Relaxed structures: P42/nmc ZrO2(100) on F-43m ZnS(100)

3 cells of ZrO2(100) on 4 of ZnS(100), with [001] along [001]; the film is strained by +3.3% and −0.4% in the plane and −0.2% along its normal. The learned potential PET-MAD placed the film on the substrate, for up to three pairs of terminations. DFT then relaxed up to 6 Å on each side of the interface, with the rest of the substrate held and the rest of the film rigid, and the same atoms of each slab alone.

The strained slab of P42/nmc ZrO2(100) alone (66 O and 33 Zr atoms), relaxed in r2SCAN+rVV10:
99
Lattice="3.7975 3.7975 0 -7.595 7.595 0 0 0 32" pbc="T T F"
O 2.573 2.669 6.921
O 0.041 5.201 6.921
O -2.491 7.732 6.921
O 0.539 0.636 6.989
O -1.992 3.168 6.988
O -4.524 5.7 6.989
Zr 2.12 4.748 7.28
Zr -0.412 7.28 7.28
Zr -2.943 9.812 7.28
Zr 1.535 1.631 8.483
Zr -0.997 4.163 8.483
Zr -3.529 6.695 8.483
O -0.73 1.898 8.806
O 1.121 3.749 8.752
O -3.262 4.43 8.806
O -1.411 6.281 8.752
O -5.793 6.962 8.806
O -3.942 8.813 8.752
O 1.2 1.297 10.572
O -1.331 3.828 10.572
O -3.863 6.36 10.572
Zr -1.277 1.353 10.745
O 3.112 3.211 10.733
Zr -3.809 3.885 10.745
O 0.581 5.742 10.733
Zr -6.341 6.417 10.745
O -1.951 8.274 10.733
Zr 1.94 2.039 12.411
O -0.497 2.132 12.411
O 1.401 4.032 12.411
Zr -0.592 4.571 12.411
O -3.029 4.664 12.411
O -1.13 6.564 12.411
Zr -3.123 7.102 12.411
O -5.561 7.195 12.411
O -3.662 9.096 12.411
O 1.219 1.307 14.206
Zr -1.22 1.405 14.207
O 3.115 3.207 14.205
O -1.312 3.839 14.206
Zr -3.752 3.937 14.207
O 0.583 5.739 14.205
O -3.844 6.37 14.206
Zr -6.284 6.468 14.207
O -1.948 8.27 14.205
Zr 1.94 2.039 16.001
O -0.497 2.132 16.001
O 1.401 4.032 16.001
Zr -0.592 4.571 16.001
O -3.029 4.664 16.001
O -1.13 6.564 16.001
Zr -3.123 7.102 16.001
O -5.561 7.195 16.001
O -3.662 9.096 16.001
O 1.219 1.307 17.796
Zr -1.22 1.405 17.797
O 3.115 3.207 17.795
O -1.312 3.839 17.796
Zr -3.752 3.937 17.797
O 0.583 5.739 17.795
O -3.844 6.37 17.796
Zr -6.284 6.468 17.797
O -1.948 8.27 17.795
Zr 1.94 2.039 19.591
O -0.497 2.132 19.591
O 1.401 4.032 19.591
Zr -0.592 4.571 19.591
O -3.029 4.664 19.591
O -1.13 6.564 19.591
Zr -3.123 7.102 19.591
O -5.561 7.195 19.591
O -3.662 9.096 19.591
Zr -1.278 1.356 21.253
O 3.112 3.212 21.266
Zr -3.81 3.888 21.253
O 0.581 5.744 21.266
Zr -6.342 6.419 21.253
O -1.951 8.275 21.266
O 1.206 1.298 21.429
O -1.326 3.83 21.429
O -3.858 6.361 21.429
O -0.74 1.886 23.193
O -3.272 4.418 23.193
O -5.804 6.95 23.193
O 1.11 3.735 23.266
O -1.422 6.267 23.266
O -3.954 8.799 23.266
Zr 1.537 1.63 23.527
Zr -0.995 4.162 23.527
Zr -3.526 6.693 23.527
Zr 2.124 4.751 24.728
Zr -0.408 7.283 24.728
Zr -2.94 9.814 24.728
O 0.546 0.641 25.029
O -1.986 3.173 25.029
O -4.517 5.705 25.029
O 2.586 2.678 25.092
O 0.054 5.21 25.092
O -2.477 7.741 25.092

The interface (66 O, 28 S, 28 Zn and 33 Zr atoms), relaxed in r2SCAN+rVV10:
155
Lattice="3.7975 3.7975 0 -7.595 7.595 0 0 0 53.76" pbc="T T F"
S -0.005 1.899 6.978
S -3.802 5.696 6.978
Zn -0.004 0.452 8.587
Zn -0.002 3.349 8.585
Zn -3.801 4.25 8.587
Zn -3.8 7.146 8.585
S -1.902 3.8 9.849
S -5.699 7.598 9.849
S 1.893 3.801 9.851
S -1.905 7.598 9.851
Zn -1.876 5.699 11.203
Zn 1.87 5.699 11.205
Zn -5.673 9.497 11.203
Zn -1.927 9.497 11.205
S -0.003 1.899 12.531
S -3.8 5.696 12.531
S -0.003 5.697 12.56
S -3.8 9.494 12.56
Zn 0 0 13.886
Zn -3.798 3.798 13.886
Zn 0 3.798 13.886
Zn -3.798 7.595 13.886
S -1.899 3.797 15.228
S 1.899 3.797 15.228
S -5.696 7.595 15.228
S -1.899 7.595 15.228
Zn -1.899 1.899 16.571
Zn 1.899 1.899 16.571
Zn -5.696 5.696 16.571
Zn -1.899 5.696 16.571
S 0 1.899 17.914
S -3.798 5.696 17.914
S 0 5.696 17.914
S -3.798 9.494 17.914
Zn 0 0 19.256
Zn -3.798 3.798 19.256
Zn 0 3.798 19.256
Zn -3.798 7.595 19.256
S 1.899 3.779 20.572
S -1.911 3.852 20.605
S -5.685 7.573 20.612
S -1.9 7.594 20.614
Zn 1.867 5.697 21.856
Zn -5.664 9.5 21.934
Zn -5.669 5.67 21.978
Zn -1.94 5.746 22.014
S -0.032 1.852 23.17
S 0.027 5.663 23.275
S -3.781 9.452 23.322
S -3.823 5.668 23.431
Zn -0.332 3.676 24.501
Zn -7.28 7.563 24.546
Zn -3.271 3.647 24.624
Zn -4.306 7.557 24.677
S -5.861 8.25 26.046
S -1.735 3.993 26.121
O 2.877 4.668 28.545
O 0.834 2.657 28.624
O 0.317 7.234 28.612
O -2.164 9.712 28.6
O -1.705 5.212 28.72
O -4.171 7.682 28.659
Zr -1.369 2.952 28.912
Zr -6.435 8.003 28.898
Zr -3.897 5.497 29.006
Zr 1.831 3.627 30.136
Zr -0.685 6.179 30.197
Zr -3.224 8.7 30.175
O 1.425 5.735 30.389
O -5.506 8.948 30.444
O -3.658 10.807 30.382
O -0.431 3.881 30.464
O -2.958 6.457 30.525
O -1.103 8.301 30.488
O 1.492 3.278 32.229
O -3.598 8.374 32.249
O -1.03 5.798 32.253
O -0.399 1.399 32.393
Zr -0.983 3.339 32.405
O -2.929 3.923 32.391
Zr -3.539 5.858 32.422
O -5.469 6.471 32.4
Zr -6.05 8.415 32.402
O -2.112 2.22 34.079
Zr 2.223 4.024 34.079
O -0.214 4.117 34.079
O -4.644 4.751 34.079
O -2.745 6.649 34.079
Zr -0.308 6.556 34.079
O -7.176 7.283 34.079
Zr -2.84 9.087 34.079
O -5.277 9.18 34.079
O -0.399 1.395 35.873
O 1.503 3.292 35.874
Zr -0.937 3.39 35.875
O -2.93 3.926 35.873
O -1.029 5.824 35.874
Zr -3.469 5.922 35.875
O -5.462 6.458 35.873
O -3.56 8.355 35.874
Zr -6 8.453 35.875
O -2.112 2.22 37.669
Zr 2.223 4.024 37.669
O -0.214 4.117 37.669
O -4.644 4.751 37.669
O -2.745 6.649 37.669
Zr -0.308 6.556 37.669
O -7.176 7.283 37.669
Zr -2.84 9.087 37.669
O -5.277 9.18 37.669
O -0.399 1.395 39.463
O 1.503 3.292 39.464
Zr -0.937 3.39 39.465
O -2.93 3.926 39.463
O -1.029 5.824 39.464
Zr -3.469 5.922 39.465
O -5.462 6.458 39.463
O -3.56 8.355 39.464
Zr -6 8.453 39.465
O -2.112 2.22 41.259
Zr 2.223 4.024 41.259
O -0.214 4.117 41.259
O -4.644 4.751 41.259
O -2.745 6.649 41.259
Zr -0.308 6.556 41.259
O -7.176 7.283 41.259
Zr -2.84 9.087 41.259
O -5.277 9.18 41.259
O -0.402 1.4 42.934
Zr -0.995 3.341 42.92
O -2.933 3.931 42.934
Zr -3.526 5.873 42.92
O -5.465 6.463 42.934
Zr -6.058 8.404 42.92
O 1.489 3.283 43.097
O -1.043 5.815 43.097
O -3.574 8.346 43.097
O -0.457 3.871 44.861
O 1.393 5.72 44.934
O -2.989 6.403 44.861
O -1.138 8.252 44.934
O -5.52 8.935 44.861
O -3.67 10.784 44.934
Zr 1.821 3.615 45.195
Zr -0.711 6.147 45.195
Zr -3.243 8.678 45.195
Zr -1.39 2.938 46.395
Zr -3.922 5.47 46.395
Zr -6.454 8.002 46.395
O 0.83 2.626 46.697
O -1.702 5.158 46.697
O -4.234 7.69 46.697
O 2.87 4.663 46.76
O 0.338 7.194 46.76
O -2.194 9.726 46.76
